Relaxed surfaces of OH3I (R3m)

Miller indices refer to the conventional cell with roughly a = 5.3 Å, c = 11.3 Å. A slab's termination, or an adsorbate's site, needn't be the most stable one. Unless it was free, the lattice is the bulk crystal's, which may come from another functional.

A (01-15) slab (18 H, 6 I and 6 O atoms), relaxed in r2SCAN+rVV10 with the first 10 atoms held:
30
Lattice="5.3084 0 0 2.6542 8.3333 0 0 0 24.0172" pbc="T T F"
O 5.308 8.192 10.755
H 1.831 0.435 10.894
H 3.477 0.435 10.894
I 5.308 1.771 11.328
H 5.308 7.458 11.454
O 2.654 3.966 12.563
H 1.831 4.541 12.701
H 3.477 4.541 12.701
I 5.308 5.877 13.136
H 2.654 3.231 13.262
O 5.308 0.029 7.171
H 0.835 0.606 7.329
H 4.473 0.606 7.329
I 2.654 1.851 7.768
H 2.654 7.639 7.863
O 5.308 4.086 8.834
H 4.48 4.641 9.021
H 6.136 4.641 9.021
H 5.308 3.304 9.461
I 2.654 5.972 9.559
O 2.654 8.003 14.347
H 0.819 0.242 14.475
H 4.489 0.242 14.475
H 2.654 7.273 15.049
I 2.654 1.634 15.073
O 5.308 3.976 15.993
H 4.457 4.494 16.252
H 6.159 4.494 16.252
H 5.308 3.079 16.367
I 2.654 5.731 16.805
